Relaxed point defects in Cu2MgSnS4 (Pmn21)

Each is one defect in a periodic cell, named by the atoms that it adds and removes. Nearby atoms may have rearranged, and its site needn't be the most stable one. Unless it was free, the lattice is the bulk crystal's, which may come from another functional.

One Cu vacancy (Cu15Mg8S32Sn8), relaxed in r2SCAN:
63
Lattice="7.7751 6.6654 -6.3698 7.7751 -6.6654 -6.3698 -7.7751 -6.6654 -6.3698" pbc="T T T"
S 5.819 -5.662 -16.806
Mg 7.823 -4.485 -15.967
Cu 5.838 -7.806 -15.922
Sn 3.898 -4.476 -15.921
S 1.921 -7.668 -13.609
S 5.836 -7.667 -13.62
S 1.918 -0.981 -13.62
S 5.843 -0.997 -13.613
S 9.7 -1.01 -13.623
S 13.62 -1.002 -13.611
S 3.892 -4.534 -13.481
S 7.776 -4.513 -13.483
Mg 3.88 -8.913 -12.768
Sn 0.039 -2.16 -12.762
Mg 3.844 -2.165 -12.758
Cu 1.944 -5.521 -12.737
Cu 5.831 -5.527 -12.733
Sn 7.765 -2.194 -12.745
Mg 11.667 -2.201 -12.745
S 1.981 1.005 -10.464
S -1.963 -5.658 -10.431
S 1.964 -5.666 -10.434
S 5.828 -5.663 -10.434
S 5.824 1.011 -10.433
S 9.736 1.004 -10.426
S -0.01 -8.787 -10.315
S 3.892 -8.834 -10.29
S 3.88 -2.153 -10.28
S 11.66 -2.161 -10.285
S 0.006 -2.121 -10.312
S 7.773 -2.125 -10.306
Cu 1.94 -7.815 -9.561
Mg -0.001 -4.464 -9.572
Sn 3.897 -4.477 -9.56
Sn 3.856 2.161 -9.566
Mg 7.773 2.202 -9.551
Cu -1.942 -7.798 -9.544
Cu 5.83 -7.806 -9.541
Sn -3.881 -4.478 -9.504
Mg 7.787 -4.472 -9.516
Cu 1.934 -1.09 -9.547
Cu 5.832 -1.133 -9.55
Cu 9.712 -1.143 -9.537
S 1.921 -0.999 -7.242
S 5.838 -0.987 -7.249
S -3.89 -4.565 -7.119
S 0.013 -4.512 -7.104
S 3.877 -4.548 -7.121
S 7.766 -4.496 -7.088
S 3.885 2.127 -7.117
S 7.764 2.162 -7.089
Cu -1.955 -5.503 -6.366
Cu 1.948 -5.539 -6.356
Cu 5.839 -5.509 -6.373
Sn -0.009 -2.19 -6.376
Mg 3.887 -2.198 -6.387
Sn 7.758 -2.217 -6.393
Cu 5.82 1.147 -6.355
Cu 1.95 1.145 -6.35
S 1.969 1.008 -4.058
S 3.886 -2.155 -3.921
S -0.002 -2.119 -3.937
Cu 1.932 -1.143 -3.152
